Relaxed structures from a DFT study of W on Hf's site in HfO2 (Pca21)

They can include metastable forms and reference structures, such as a clean host or a free molecule. Learned potentials proposed many of the starting structures, and made any amorphous part.

A periodic cell (Hf47O96W, net moment 2 μB), relaxed in DD-r2SCAN (21.2% exact exchange):
144
Lattice="-5.2256 -10.0338 5.043 -5.2256 5.0169 -10.086 5.2256 -5.0169 -10.086" pbc="T T T"
Hf -0.17 -1.169 -17.645
O -1.399 -4.825 -16.389
O -1.398 0.192 -16.388
O -0.704 -2.159 -15.834
Hf -2.444 -6.187 -15.123
Hf 0.169 -3.846 -15.123
Hf -2.445 -1.169 -15.124
O -3.831 -5.206 -13.868
O -1.218 -4.823 -13.866
O -3.838 -0.193 -13.868
O -1.218 0.193 -13.866
O -4.528 -7.877 -13.316
O -1.918 -7.172 -13.309
O -4.533 -2.855 -13.315
O 0.696 -2.855 -13.312
O -1.916 -2.153 -13.31
Hf -2.782 -8.866 -12.603
Hf -5.394 -6.189 -12.602
Hf -0.169 -6.188 -12.606
Hf -2.783 -3.845 -12.603
Hf 2.441 -3.849 -12.603
Hf -0.165 -1.16 -12.596
Hf -2.78 1.17 -12.599
O -4.011 -10.227 -11.341
O -1.4 -9.841 -11.343
O -4.012 -5.205 -11.347
O 1.215 -5.209 -11.347
O -1.395 -4.821 -11.344
O 3.829 -4.825 -11.347
O -4.013 -0.194 -11.348
O -1.397 0.196 -11.345
O -3.315 -7.872 -10.798
O -5.922 -7.175 -10.789
O -0.696 -7.173 -10.799
O -3.313 -2.856 -10.791
O 1.912 -2.857 -10.792
O -5.936 -2.168 -10.823
O -0.694 -2.155 -10.788
O -3.311 2.157 -10.788
Hf -2.446 -11.199 -10.072
Hf -5.054 -8.865 -10.076
Hf 0.163 -8.864 -10.079
Hf -2.444 -6.186 -10.087
Hf 2.778 -6.188 -10.081
Hf -5.058 -3.848 -10.083
Hf 0.167 -3.85 -10.078
Hf -2.44 -1.168 -10.078
Hf -5.058 1.17 -10.08
O -3.825 -10.217 -8.812
O -1.213 -9.843 -8.819
O -3.829 -5.21 -8.825
O 1.394 -5.21 -8.826
O -6.44 -4.828 -8.825
O -1.219 -4.821 -8.812
O 4.007 -4.825 -8.824
O -3.83 -0.194 -8.824
O -6.441 0.189 -8.827
O -1.216 0.194 -8.824
O -1.915 -12.193 -8.264
O -4.528 -7.873 -8.266
O 0.697 -7.877 -8.269
O -7.141 -7.174 -8.263
O -1.909 -7.185 -8.302
O 3.309 -7.175 -8.269
O -4.528 -2.863 -8.268
O 0.698 -2.858 -8.268
O -7.135 -2.162 -8.278
O -1.916 -2.159 -8.266
O -4.531 2.156 -8.267
Hf -0.169 -11.205 -7.559
Hf 2.441 -8.865 -7.559
Hf -5.384 -6.186 -7.554
Hf -0.184 -6.195 -7.554
Hf -2.782 -3.857 -7.553
Hf 2.441 -3.852 -7.56
Hf -8.004 -3.85 -7.562
Hf -5.393 -1.172 -7.555
Hf -0.17 -1.166 -7.562
Hf -2.782 1.169 -7.559
Hf -2.777 -8.842 -7.536
O -4.009 -10.205 -6.291
O 1.213 -10.224 -6.303
O -1.398 -9.848 -6.298
O -9.23 -5.211 -6.304
O -3.977 -5.229 -6.295
O 1.21 -5.208 -6.304
O -6.608 -4.82 -6.305
O -1.401 -4.842 -6.276
O -4.009 -0.191 -6.302
O -1.395 0.193 -6.302
O -0.731 -7.184 -5.767
O -8.535 -2.86 -5.751
O -3.312 -2.857 -5.751
O -0.699 -2.16 -5.751
O -0.697 -12.194 -5.745
O 1.901 -7.869 -5.75
O -3.313 -7.836 -5.726
O -5.929 -7.168 -5.744
O 1.915 -2.861 -5.743
O -5.922 -2.16 -5.745
O -3.311 2.159 -5.745
Hf 0.169 -13.884 -5.039
Hf -2.445 -11.205 -5.035
Hf 0.158 -8.863 -5.039
Hf -5.047 -8.842 -5.028
Hf -7.669 -6.183 -5.039
W -2.408 -6.16 -5.009
Hf -5.045 -3.861 -5.043
Hf 0.172 -3.844 -5.039
Hf -2.444 -1.169 -5.039
O -3.824 -10.226 -3.775
O -1.216 -9.844 -3.778
O -9.057 -5.211 -3.78
O -3.832 -5.24 -3.793
O -6.444 -4.822 -3.781
O -1.246 -4.819 -3.789
O -3.831 -0.194 -3.782
O -1.216 0.193 -3.783
O -1.913 -7.175 -3.309
O -1.916 -12.194 -3.224
O -4.537 -7.891 -3.199
O -7.144 -7.174 -3.227
O -4.53 -2.87 -3.23
O 0.689 -2.866 -3.222
O -1.92 -2.156 -3.224
Hf -2.782 -8.866 -2.522
Hf -5.398 -6.189 -2.516
Hf -0.166 -6.179 -2.524
Hf -2.791 -3.852 -2.523
Hf -0.172 -1.169 -2.516
O -4.005 -10.226 -1.261
O -1.398 -9.842 -1.261
O -4.013 -5.206 -1.264
O -1.397 -4.826 -1.267
O -3.308 -7.871 -0.714
O -5.924 -7.172 -0.698
O -3.311 -2.861 -0.705
O -0.697 -2.156 -0.703
Hf -2.441 -11.203 0.006
Hf -5.056 -8.863 0.002
Hf -2.445 -6.182 0.004
O -3.83 -10.228 1.261
O -3.828 -5.21 1.26
O -4.524 -7.876 1.813

A periodic cell (Hf47O96W, charge +2), relaxed in r2SCAN:
144
Lattice="-5.2462 -10.0603 5.0588 -5.2462 5.0301 -10.1176 5.2462 -5.0301 -10.1176" pbc="T T T"
Hf -0.144 -1.185 -17.691
O -1.407 0.188 -16.48
O -1.402 -4.83 -16.439
O -0.694 -2.163 -15.898
Hf -2.441 -6.184 -15.162
Hf 0.171 -3.856 -15.173
Hf -2.455 -1.174 -15.185
O -3.848 -5.243 -13.899
O -1.226 -4.847 -13.919
O -3.841 -0.202 -13.915
O -1.218 0.19 -13.93
O -4.599 -7.939 -13.498
O -1.936 -7.195 -13.356
O -4.548 -2.871 -13.366
O 0.713 -2.859 -13.355
O -1.917 -2.171 -13.367
Hf -2.793 1.166 -12.662
Hf -2.76 -8.895 -12.649
Hf -5.424 -6.191 -12.636
Hf -0.164 -6.197 -12.642
Hf -2.795 -3.853 -12.64
Hf 2.449 -3.843 -12.649
Hf -0.175 -1.169 -12.647
O -4.016 -10.25 -11.395
O -1.407 -9.864 -11.377
O -4.034 -5.217 -11.378
O 1.243 -5.222 -11.382
O -1.398 -4.831 -11.383
O -4.025 -0.182 -11.382
O -1.411 0.202 -11.383
O 3.896 -4.762 -11.329
O -3.351 -7.865 -10.896
O -3.346 2.214 -10.871
O -5.957 -7.209 -10.845
O -0.702 -7.19 -10.835
O -3.323 -2.858 -10.833
O 1.953 -2.854 -10.826
O -5.947 -2.158 -10.82
O -0.691 -2.163 -10.825
Hf -2.45 -11.236 -10.11
Hf -5.071 -8.887 -10.118
Hf 0.172 -8.868 -10.123
Hf -2.455 -6.197 -10.12
Hf 2.794 -6.207 -10.124
Hf -5.07 -3.85 -10.111
Hf 0.178 -3.853 -10.11
Hf -2.45 -1.172 -10.114
Hf -5.075 1.174 -10.128
O -1.206 -9.851 -8.853
O -1.199 -4.841 -8.853
O 4.167 -4.779 -8.926
O -3.845 -0.186 -8.856
O -6.467 0.211 -8.851
O -3.829 -10.251 -8.85
O -3.836 -5.221 -8.849
O 1.461 -5.19 -8.847
O -6.468 -4.824 -8.846
O -1.221 0.198 -8.84
O -1.894 -12.219 -8.271
O -4.53 -7.896 -8.308
O 0.719 -7.885 -8.307
O -7.157 -7.205 -8.311
O -1.921 -7.21 -8.314
O 3.332 -7.148 -8.298
O -4.552 -2.861 -8.294
O 0.694 -2.848 -8.297
O -7.186 -2.151 -8.284
O -1.93 -2.162 -8.29
O -4.527 2.181 -8.317
Hf -0.138 -11.196 -7.646
Hf -2.786 -8.894 -7.572
Hf 2.467 -8.867 -7.589
Hf -5.415 -6.208 -7.592
Hf -0.173 -6.208 -7.586
Hf -2.797 -3.856 -7.58
Hf -8.02 -3.843 -7.592
Hf 2.433 -3.82 -7.551
Hf -5.417 -1.165 -7.591
Hf -0.187 -1.17 -7.562
Hf -2.792 1.16 -7.58
O -4.039 -10.257 -6.31
O 1.222 -10.303 -6.314
O -1.395 -9.986 -6.313
O -4.048 -5.226 -6.317
O 1.205 -5.23 -6.319
O -9.395 -5.12 -6.254
O -6.702 -4.866 -6.316
O -1.418 -4.853 -6.32
O -4.036 -0.195 -6.322
O -1.412 0.2 -6.303
O -3.313 -7.917 -5.761
O 1.926 -7.913 -5.77
O -5.934 -7.2 -5.762
O -0.715 -7.235 -5.793
O -3.337 -2.864 -5.761
O 1.908 -2.864 -5.762
O -5.995 -2.194 -5.789
O -0.715 -2.17 -5.758
O -3.322 2.169 -5.767
O -0.621 -12.41 -5.677
O -8.623 -2.94 -5.661
W 0.186 -13.929 -5.065
Hf -5.082 -8.893 -5.051
Hf 0.174 -8.899 -5.05
Hf -2.46 -6.212 -5.054
Hf -5.08 -3.859 -5.053
Hf 0.153 -3.871 -5.057
Hf -2.465 -1.172 -5.052
Hf -2.512 -11.218 -5.01
Hf -7.665 -6.239 -5.026
O -3.845 -10.251 -3.775
O -1.218 -9.874 -3.789
O -9.081 -5.18 -3.835
O -3.839 -5.231 -3.788
O -6.448 -4.842 -3.78
O -1.222 -4.84 -3.791
O -3.847 -0.188 -3.792
O -1.221 0.192 -3.768
O -1.932 -12.213 -3.221
O -4.547 -7.899 -3.227
O -7.166 -7.191 -3.229
O -1.921 -7.196 -3.232
O -4.549 -2.863 -3.241
O 0.694 -2.869 -3.249
O -1.931 -2.152 -3.22
Hf -2.795 -8.873 -2.506
Hf -5.397 -6.205 -2.513
Hf -0.164 -6.204 -2.526
Hf -2.794 -3.866 -2.532
Hf -0.188 -1.202 -2.537
O -1.399 -9.874 -1.264
O -4.021 -5.214 -1.257
O -1.4 -4.826 -1.264
O -4.034 -10.254 -1.232
O -3.32 -7.895 -0.691
O -5.934 -7.188 -0.684
O -3.318 -2.854 -0.709
O -0.706 -2.15 -0.717
Hf -2.454 -11.231 0.011
Hf -5.078 -8.886 0.027
Hf -2.447 -6.193 -0.004
O -3.829 -10.265 1.325
O -3.844 -5.219 1.27
O -4.533 -7.891 1.845

A periodic cell (Hf47O96W, charge +1, net moment 1 μB), relaxed in r2SCAN:
144
Lattice="-5.2462 -10.0603 5.0588 -5.2462 5.0301 -10.1176 5.2462 -5.0301 -10.1176" pbc="T T T"
Hf -0.164 -1.17 -17.707
O -1.407 0.19 -16.451
O -1.403 -4.831 -16.438
O -0.695 -2.162 -15.89
Hf -2.449 -6.186 -15.171
Hf 0.172 -3.853 -15.172
Hf -2.452 -1.174 -15.178
O -3.849 -5.242 -13.901
O -1.225 -4.844 -13.915
O -3.842 -0.198 -13.911
O -1.216 0.192 -13.916
O -4.596 -7.95 -13.476
O -1.945 -7.199 -13.358
O -4.548 -2.869 -13.359
O 0.707 -2.862 -13.352
O -1.921 -2.169 -13.357
Hf -2.795 1.169 -12.655
Hf -2.772 -8.905 -12.65
Hf -5.425 -6.194 -12.643
Hf -0.169 -6.2 -12.643
Hf -2.797 -3.855 -12.642
Hf 2.458 -3.848 -12.64
Hf -0.172 -1.172 -12.644
O -4.023 -10.251 -11.392
O -1.407 -9.864 -11.38
O -4.034 -5.219 -11.38
O 1.235 -5.227 -11.382
O -1.403 -4.835 -11.381
O -4.028 -0.185 -11.379
O -1.409 0.201 -11.379
O 3.889 -4.776 -11.34
O -3.347 -7.874 -10.887
O -3.338 2.2 -10.856
O -5.949 -7.206 -10.843
O -0.703 -7.194 -10.831
O -3.323 -2.862 -10.828
O 1.922 -2.863 -10.823
O -5.946 -2.16 -10.82
O -0.699 -2.163 -10.823
Hf -2.449 -11.236 -10.112
Hf -5.074 -8.892 -10.117
Hf 0.175 -8.876 -10.112
Hf -2.457 -6.202 -10.12
Hf 2.806 -6.188 -10.118
Hf -5.074 -3.853 -10.113
Hf 0.171 -3.858 -10.113
Hf -2.452 -1.171 -10.114
Hf -5.077 1.175 -10.119
O -3.832 -10.251 -8.854
O -6.465 -4.83 -8.851
O -1.213 -4.839 -8.851
O 4.083 -4.774 -8.87
O -3.842 -0.188 -8.852
O -6.466 0.205 -8.851
O -1.206 -9.865 -8.848
O -3.839 -5.223 -8.85
O 1.428 -5.212 -8.85
O -1.218 0.197 -8.844
O -1.912 -12.223 -8.292
O -4.534 -7.895 -8.308
O 0.707 -7.891 -8.295
O -7.16 -7.201 -8.305
O -1.922 -7.207 -8.312
O 3.324 -7.162 -8.296
O -4.551 -2.863 -8.293
O 0.696 -2.86 -8.295
O -7.18 -2.153 -8.284
O -1.928 -2.162 -8.291
O -4.541 2.171 -8.303
Hf -0.152 -11.228 -7.603
Hf -2.786 -8.895 -7.578
Hf 2.459 -8.875 -7.587
Hf -5.415 -6.207 -7.589
Hf -0.172 -6.202 -7.587
Hf -8.031 -3.851 -7.594
Hf -2.796 -3.856 -7.583
Hf 2.45 -3.844 -7.576
Hf -5.418 -1.166 -7.588
Hf -0.177 -1.173 -7.576
Hf -2.794 1.168 -7.581
O -4.031 -10.259 -6.319
O 1.224 -10.269 -6.318
O -1.399 -9.931 -6.313
O -4.039 -5.224 -6.318
O 1.212 -5.228 -6.321
O -9.344 -5.13 -6.283
O -6.68 -4.852 -6.321
O -1.413 -4.844 -6.32
O -4.033 -0.196 -6.319
O -1.409 0.197 -6.31
O -0.68 -12.336 -5.757
O -3.317 -7.906 -5.766
O 1.926 -7.904 -5.764
O -5.94 -7.197 -5.763
O -0.709 -7.214 -5.781
O -3.332 -2.863 -5.76
O 1.919 -2.867 -5.761
O -5.981 -2.183 -5.778
O -0.707 -2.167 -5.76
O -3.321 2.166 -5.766
O -8.625 -2.892 -5.724
W 0.202 -13.908 -5.051
Hf -5.076 -8.895 -5.056
Hf 0.171 -8.891 -5.055
Hf -2.457 -6.206 -5.054
Hf -5.078 -3.858 -5.056
Hf 0.164 -3.863 -5.057
Hf -2.458 -1.17 -5.051
Hf -2.471 -11.243 -5.038
Hf -7.683 -6.219 -5.043
O -3.839 -10.258 -3.789
O -1.213 -9.87 -3.79
O -9.106 -5.217 -3.817
O -3.842 -5.226 -3.788
O -6.461 -4.837 -3.787
O -1.221 -4.835 -3.79
O -3.842 -0.188 -3.789
O -1.215 0.193 -3.775
O -1.932 -12.207 -3.219
O -4.547 -7.899 -3.234
O -7.173 -7.188 -3.236
O -1.922 -7.196 -3.235
O -4.553 -2.864 -3.239
O 0.695 -2.865 -3.241
O -1.929 -2.151 -3.218
Hf -2.794 -8.885 -2.522
Hf -5.405 -6.205 -2.521
Hf -0.169 -6.201 -2.525
Hf -2.795 -3.856 -2.524
Hf -0.177 -1.181 -2.523
O -1.399 -9.874 -1.269
O -4.027 -5.217 -1.257
O -1.405 -4.83 -1.261
O -4.03 -10.256 -1.248
O -3.318 -7.898 -0.704
O -5.939 -7.194 -0.705
O -3.316 -2.854 -0.7
O -0.699 -2.152 -0.708
Hf -2.453 -11.236 0.004
Hf -5.077 -8.888 0.011
Hf -2.454 -6.198 0.001
O -3.831 -10.266 1.301
O -3.84 -5.222 1.273
O -4.536 -7.891 1.814

A periodic cell (Hf47O96W, net moment 2 μB), relaxed in r2SCAN:
144
Lattice="-5.2462 -10.0603 5.0588 -5.2462 5.0301 -10.1176 5.2462 -5.0301 -10.1176" pbc="T T T"
Hf -0.171 -1.172 -17.703
O -1.409 -4.836 -16.438
O -1.408 0.194 -16.437
O -0.705 -2.166 -15.883
Hf -2.453 -6.204 -15.173
Hf 0.17 -3.856 -15.173
Hf -2.454 -1.172 -15.174
O -3.842 -5.222 -13.91
O -1.218 -4.834 -13.908
O -3.849 -0.195 -13.91
O -1.218 0.196 -13.908
O -4.547 -7.897 -13.358
O -1.927 -7.191 -13.351
O -4.552 -2.862 -13.356
O 0.697 -2.861 -13.354
O -1.925 -2.16 -13.351
Hf -2.794 -8.889 -12.645
Hf -5.416 -6.205 -12.644
Hf -0.17 -6.205 -12.648
Hf -2.795 -3.855 -12.645
Hf 2.45 -3.859 -12.645
Hf -0.166 -1.163 -12.637
Hf -2.791 1.173 -12.64
O -4.032 -10.256 -11.374
O -1.41 -9.865 -11.376
O -4.032 -5.221 -11.381
O 1.215 -5.224 -11.381
O -1.406 -4.832 -11.377
O 3.84 -4.835 -11.38
O -4.034 -0.196 -11.382
O -1.408 0.197 -11.378
O -5.958 -2.174 -10.858
O -3.326 -7.892 -10.831
O -5.944 -7.195 -10.822
O -0.697 -7.193 -10.833
O -3.324 -2.863 -10.824
O 1.92 -2.863 -10.825
O -0.695 -2.161 -10.821
O -3.322 2.163 -10.821
Hf -2.455 -11.229 -10.106
Hf -5.074 -8.888 -10.11
Hf 0.164 -8.887 -10.113
Hf -2.453 -6.203 -10.121
Hf 2.79 -6.204 -10.115
Hf -5.078 -3.858 -10.118
Hf 0.168 -3.86 -10.112
Hf -2.449 -1.171 -10.112
Hf -5.077 1.173 -10.114
O -3.84 -5.225 -8.851
O 1.404 -5.226 -8.851
O -6.461 -4.839 -8.851
O 4.028 -4.836 -8.85
O -3.84 -0.196 -8.85
O -6.462 0.191 -8.852
O -3.835 -10.246 -8.837
O -1.213 -9.868 -8.844
O -1.22 -4.832 -8.837
O -1.217 0.196 -8.85
O -1.925 -12.226 -8.289
O -4.547 -7.893 -8.292
O 0.699 -7.897 -8.295
O -7.171 -7.194 -8.288
O -1.918 -7.206 -8.329
O 3.321 -7.195 -8.294
O -4.547 -2.87 -8.294
O 0.699 -2.865 -8.293
O -7.165 -2.169 -8.305
O -1.925 -2.166 -8.292
O -4.55 2.162 -8.292
Hf -0.17 -11.234 -7.585
Hf -2.788 -8.865 -7.562
Hf 2.45 -8.888 -7.585
Hf -5.406 -6.202 -7.58
Hf -0.185 -6.212 -7.58
Hf -8.037 -3.86 -7.588
Hf -2.794 -3.867 -7.579
Hf 2.45 -3.862 -7.586
Hf -5.415 -1.175 -7.581
Hf -0.171 -1.169 -7.588
Hf -2.794 1.172 -7.585
O 1.214 -10.253 -6.321
O -4.029 -10.232 -6.308
O -1.408 -9.872 -6.316
O -9.271 -5.226 -6.322
O -3.998 -5.245 -6.313
O 1.211 -5.223 -6.322
O -6.639 -4.83 -6.323
O -1.409 -4.849 -6.293
O -4.029 -0.193 -6.32
O -1.405 0.195 -6.32
O -0.698 -12.227 -5.763
O 1.91 -7.89 -5.768
O -5.95 -7.187 -5.761
O -0.73 -7.203 -5.784
O -8.567 -2.867 -5.769
O -3.324 -2.864 -5.769
O 1.924 -2.868 -5.761
O -5.944 -2.167 -5.763
O -0.699 -2.166 -5.768
O -3.322 2.166 -5.763
O -3.323 -7.856 -5.741
Hf 0.17 -13.92 -5.057
Hf -2.454 -11.235 -5.053
Hf 0.16 -8.887 -5.057
Hf -7.698 -6.199 -5.058
Hf -5.065 -3.871 -5.061
Hf 0.175 -3.854 -5.057
Hf -2.453 -1.172 -5.057
Hf -5.067 -8.865 -5.045
W -2.416 -6.176 -5.027
O -3.835 -10.256 -3.784
O -1.216 -9.868 -3.788
O -3.845 -5.257 -3.803
O -9.088 -5.227 -3.789
O -6.465 -4.833 -3.791
O -1.247 -4.828 -3.797
O -3.842 -0.196 -3.792
O -1.217 0.195 -3.793
O -1.923 -7.194 -3.321
O -1.925 -12.227 -3.233
O -4.557 -7.911 -3.208
O -7.173 -7.194 -3.237
O -4.55 -2.877 -3.241
O 0.69 -2.873 -3.232
O -1.929 -2.162 -3.233
Hf -2.794 -8.889 -2.532
Hf -5.421 -6.205 -2.526
Hf -0.167 -6.195 -2.534
Hf -2.803 -3.862 -2.534
Hf -0.173 -1.172 -2.526
O -4.026 -10.255 -1.262
O -1.409 -9.867 -1.263
O -4.034 -5.22 -1.266
O -1.408 -4.836 -1.269
O -3.319 -7.891 -0.716
O -5.946 -7.191 -0.699
O -3.323 -2.867 -0.708
O -0.698 -2.162 -0.704
Hf -2.45 -11.232 0.004
Hf -5.075 -8.887 -0.001
Hf -2.454 -6.199 0.001
O -3.84 -10.257 1.267
O -3.838 -5.225 1.266
O -4.543 -7.896 1.819
